Relaxed crystal structures

Na3Fe2O5 (P1), relaxed in r2SCAN+U:
{"group": "P1", "cell": {"a": 5.344, "b": 5.44, "c": 8.136, "alpha": 72.9, "beta": 83.86, "gamma": 72.8}, "sites": [["Na", "1a", 0, 0, 0], ["Na", "1a", 0.0021, 0.5871, 0.8249], ["Na", "1a", 0.0052, 0.1917, 0.6193], ["Na", "1a", 0.4962, 0.2933, 0.4029], ["Na", "1a", 0.5015, 0.1029, 0.803], ["Na", "1a", 0.9943, 0.3843, 0.2221], ["Fe", "1a", 0.4895, 0.5206, 0.9977], ["Fe", "1a", 0.4965, 0.909, 0.2025], ["Fe", "1a", 0.4987, 0.6895, 0.6109], ["Fe", "1a", 0.9809, 0.8007, 0.4258], ["O", "1a", 0.2557, 0.9866, 0.4046], ["O", "1a", 0.2609, 0.5055, 0.5907], ["O", "1a", 0.2933, 0.6507, 0.1778], ["O", "1a", 0.2929, 0.8109, 0.7945], ["O", "1a", 0.3145, 0.2492, 0.0354], ["O", "1a", 0.7043, 0.3871, 0.8281], ["O", "1a", 0.7064, 0.7144, 0.0311], ["O", "1a", 0.7287, 0.9032, 0.6025], ["O", "1a", 0.7395, 0.5649, 0.4399], ["O", "1a", 0.7719, 0.0549, 0.2363]]}

Na3Fe2O5 (P1), relaxed in r2SCAN+U:
{"group": "P1", "cell": {"a": 5.405, "b": 6.117, "c": 7.149, "alpha": 103.68, "beta": 100.25, "gamma": 104.83}, "sites": [["Na", "1a", 0, 0, 0], ["Na", "1a", 0.0136, 0.5069, 0.0007], ["Na", "1a", 0.2023, 0.9156, 0.3932], ["Na", "1a", 0.2241, 0.417, 0.3972], ["Na", "1a", 0.3849, 0.7954, 0.7788], ["Na", "1a", 0.8191, 0.6178, 0.6094], ["Fe", "1a", 0.4098, 0.305, 0.8037], ["Fe", "1a", 0.6052, 0.7087, 0.1961], ["Fe", "1a", 0.6153, 0.2046, 0.1696], ["Fe", "1a", 0.8198, 0.1147, 0.5849], ["O", "1a", 0.0868, 0.0007, 0.6954], ["O", "1a", 0.0953, 0.4076, 0.6899], ["O", "1a", 0.3439, 0.3577, 0.1031], ["O", "1a", 0.3655, 0.8655, 0.1175], ["O", "1a", 0.5475, 0.2566, 0.5546], ["O", "1a", 0.5665, 0.8041, 0.4746], ["O", "1a", 0.6575, 0.6359, 0.9338], ["O", "1a", 0.6683, 0.1588, 0.9077], ["O", "1a", 0.8468, 0.5574, 0.2808], ["O", "1a", 0.8686, 0.075, 0.3038]]}

Li4Fe3O7 (C2), relaxed in r2SCAN+U:
{"group": "C2", "cell": {"a": 9.748, "b": 4.553, "c": 6.876, "beta": 96.48}, "sites": [["Fe", "2a", 0, 0, 0], ["Fe", "4c", 0.145, 0.0087, 0.427], ["Li", "4c", 0.2176, 0.5129, 0.1387], ["Li", "4c", 0.9347, 0.5086, 0.2809], ["O", "4c", 0.0773, 0.2346, 0.2067], ["O", "4c", 0.2871, 0.7595, 0.3682], ["O", "2b", 0, 0.7787, 0.5], ["O", "4c", 0.8709, 0.7645, 0.0626]]}

Na3Fe2O5 (P-1), relaxed in r2SCAN+U:
{"group": "P-1", "cell": {"a": 5.518, "b": 6.156, "c": 7.294, "alpha": 102.59, "beta": 110.79, "gamma": 73.49}, "sites": [["Fe", "2i", 0.998, 0.2613, 0.0007], ["Fe", "2i", 0.2201, 0.036, 0.3642], ["Na", "2i", 0.2211, 0.5527, 0.4156], ["Na", "2i", 0.6053, 0.1474, 0.1906], ["Na", "2i", 0.622, 0.6449, 0.2026], ["O", "2i", 0.2698, 0.9575, 0.1014], ["O", "2i", 0.2633, 0.454, 0.0804], ["O", "2i", 0.9706, 0.2976, 0.2908], ["O", "2i", 0.0269, 0.1367, 0.7168], ["O", "2i", 0.497, 0.1976, 0.5019]]}

Na3Fe2O5 (P-1), relaxed in r2SCAN+U:
{"group": "P-1", "cell": {"a": 5.237, "b": 5.583, "c": 8.068, "alpha": 83.08, "beta": 72.91, "gamma": 71.99}, "sites": [["Na", "1a", 0, 0, 0], ["Na", "1e", 0.5, 0.5, 0], ["Na", "2i", 0.1009, 0.4925, 0.8045], ["Na", "2i", 0.2991, 0.4978, 0.4083], ["Fe", "2i", 0.189, 0.0019, 0.6035], ["Fe", "2i", 0.3928, 0.0124, 0.2019], ["O", "2i", 0.0523, 0.2131, 0.4043], ["O", "2i", 0.1558, 0.808, 0.2215], ["O", "2i", 0.2857, 0.2106, 0.0197], ["O", "2i", 0.376, 0.7953, 0.7796], ["O", "2i", 0.461, 0.193, 0.6144]]}

Na3Fe2O5 (P21), relaxed in r2SCAN+U:
{"group": "P2_1", "cell": {"a": 6.299, "b": 5.245, "c": 9.106, "beta": 111.61}, "sites": [["Fe", "2a", 0.3491, 0.004, 0.0103], ["Fe", "2a", 0.5464, 0, 0.4026], ["Na", "2a", 0.937, -0.0213, 0.1882], ["Na", "2a", 0.1428, -0.0256, 0.6119], ["Na", "2a", 0.7222, -0.0122, 0.7948], ["O", "2a", 0.6015, 0.8559, -0.0129], ["O", "2a", 0.3245, 0.9289, 0.2062], ["O", "2a", 0.8148, 0.924, 0.3943], ["O", "2a", 0.4619, 0.8498, 0.5572], ["O", "2a", 0.093, 0.9244, 0.8528]]}
